Relaxed crystal structures

Hf9N10 (C2/m), relaxed in r2SCAN:
{"group": "C2/m", "cell": {"a": 5.522, "b": 15.903, "c": 5.518, "beta": 109.36}, "sites": [["Hf", "4g", 0, 0.1952, 0], ["Hf", "4g", 0, 0.4031, 0], ["Hf", "4h", 0, 0.096, 0.5], ["Hf", "4h", 0, 0.297, 0.5], ["Hf", "2d", 0, 0.5, 0.5], ["N", "4i", 0.2573, 0, 0.7434], ["N", "8j", 0.2611, 0.1032, 0.2612], ["N", "8j", 0.2464, 0.3009, 0.2466]]}

Hf9N10 (P-1), relaxed in r2SCAN:
{"group": "P-1", "cell": {"a": 5.529, "b": 6.367, "c": 7.127, "alpha": 77.11, "beta": 75.03, "gamma": 73.18}, "sites": [["Hf", "2i", 0.3984, 0.099, 0.1911], ["Hf", "2i", 0.8038, 0.1996, 0.3822], ["Hf", "2i", 0.2044, 0.2934, 0.6083], ["Hf", "2i", 0.6259, 0.3879, 0.8061], ["Hf", "1c", 0, 0.5, 0], ["N", "2i", 0.6827, 0.3123, 0.1039], ["N", "2i", 0.3146, 0.2079, 0.8941], ["N", "2i", 0.1024, 0.8972, 0.3144], ["N", "2i", 0.0981, 0.3975, 0.3047], ["N", "1h", 0.5, 0.5, 0.5], ["N", "1f", 0.5, 0, 0.5]]}

Hf9C2N8 (P-1), relaxed in r2SCAN:
{"group": "P-1", "cell": {"a": 5.555, "b": 6.425, "c": 7.161, "alpha": 77.06, "beta": 74.91, "gamma": 73.06}, "sites": [["Hf", "2i", 0.402, 0.0962, 0.1957], ["Hf", "2i", 0.7991, 0.1982, 0.3875], ["Hf", "2i", 0.2062, 0.2948, 0.604], ["Hf", "2i", 0.6186, 0.3899, 0.7998], ["Hf", "1c", 0, 0.5, 0], ["N", "2i", 0.6857, 0.3162, 0.1015], ["N", "2i", 0.3156, 0.209, 0.8967], ["N", "2i", 0.1069, 0.8965, 0.3129], ["N", "2i", 0.1002, 0.3987, 0.2955], ["C", "1h", 0.5, 0.5, 0.5], ["C", "1f", 0.5, 0, 0.5]]}

Hf9C4N6 (P-1), relaxed in r2SCAN:
{"group": "P-1", "cell": {"a": 5.594, "b": 6.458, "c": 7.199, "alpha": 77.08, "beta": 75.07, "gamma": 73}, "sites": [["Hf", "2i", 0.399, 0.0988, 0.1952], ["Hf", "2i", 0.8007, 0.1984, 0.3877], ["Hf", "2i", 0.2029, 0.2966, 0.6045], ["Hf", "2i", 0.6178, 0.3904, 0.7996], ["Hf", "1c", 0, 0.5, 0], ["N", "2i", 0.6852, 0.3157, 0.103], ["N", "2i", 0.3197, 0.2079, 0.8974], ["N", "2i", 0.1069, 0.8972, 0.3134], ["C", "2i", 0.0994, 0.3992, 0.2957], ["C", "1h", 0.5, 0.5, 0.5], ["C", "1f", 0.5, 0, 0.5]]}

Hf10C9 (P-1), relaxed in r2SCAN:
{"group": "P-1", "cell": {"a": 5.677, "b": 6.574, "c": 7.343, "alpha": 77.03, "beta": 74.97, "gamma": 73.16}, "sites": [["C", "2i", 0.4028, 0.0988, 0.1973], ["C", "2i", 0.8021, 0.1985, 0.4012], ["C", "2i", 0.198, 0.2985, 0.6023], ["C", "2i", 0.5964, 0.3996, 0.802], ["C", "1c", 0, 0.5, 0], ["Hf", "2i", 0.6926, 0.308, 0.1055], ["Hf", "2i", 0.3143, 0.2056, 0.8964], ["Hf", "2i", 0.1002, 0.8953, 0.3117], ["Hf", "2i", 0.0974, 0.4026, 0.2976], ["Hf", "1h", 0.5, 0.5, 0.5], ["Hf", "1f", 0.5, 0, 0.5]]}

Hf9C4N6 (P-1), relaxed in r2SCAN:
{"group": "P-1", "cell": {"a": 5.595, "b": 6.457, "c": 7.197, "alpha": 77.18, "beta": 97.4, "gamma": 73.05}, "sites": [["Hf", "2i", 0.203, 0.0985, 0.3912], ["Hf", "2i", 0.399, 0.1979, 0.8036], ["Hf", "2i", 0.6175, 0.292, 0.1986], ["Hf", "2i", 0.8009, 0.3941, 0.6078], ["Hf", "1c", 0, 0.5, 0], ["N", "2i", 0.6848, 0.367, 0.8964], ["N", "2i", 0.3188, 0.1568, 0.102], ["N", "2i", 0.8934, 0.9472, 0.3127], ["C", "2i", 0.5012, 0.2483, 0.5019], ["C", "2i", 0.9007, 0.4519, 0.2961]]}

Hf9C4N6 (Cmcm), relaxed in r2SCAN:
{"group": "Cmcm", "cell": {"a": 3.19, "b": 10.663, "c": 27.029}, "sites": [["Hf", "8f", 0, 0.1387, 0.0262], ["Hf", "8f", 0, 0.4111, 0.0768], ["Hf", "8f", 0, 0.6816, 0.1298], ["Hf", "8f", 0, 0.9489, 0.1831], ["Hf", "4c", 0, 0.2019, 0.25], ["N", "4b", 0, 0.5, 0], ["C", "8f", 0, 0.7723, 0.0519], ["C", "8f", 0, 0.0449, 0.1045], ["N", "8f", 0, 0.3194, 0.1549], ["N", "8f", 0, 0.5876, 0.2015], ["N", "4c", 0, 0.8396, 0.25]]}

Hf9C4N6 (C2/c), relaxed in r2SCAN:
{"group": "C2/c", "cell": {"a": 5.594, "b": 16.126, "c": 11.169, "beta": 109.65}, "sites": [["Hf", "4e", 0, 0.2969, 0.25], ["Hf", "4e", 0, 0.5022, 0.25], ["Hf", "4e", 0, 0.699, 0.25], ["Hf", "4e", 0, 0.9038, 0.25], ["Hf", "4a", 0, 0, 0], ["Hf", "8f", 0.007, 0.1974, 0.005], ["Hf", "8f", -0.0177, 0.3988, 0.9956], ["N", "8f", 0.2678, 0.0994, 0.1206], ["N", "8f", 0.2369, 0.4957, 0.1184], ["N", "8f", 0.2365, 0.7045, 0.1199], ["C", "8f", 0.2497, 0.2994, 0.1255], ["C", "8f", 0.2475, 0.9017, 0.1236]]}
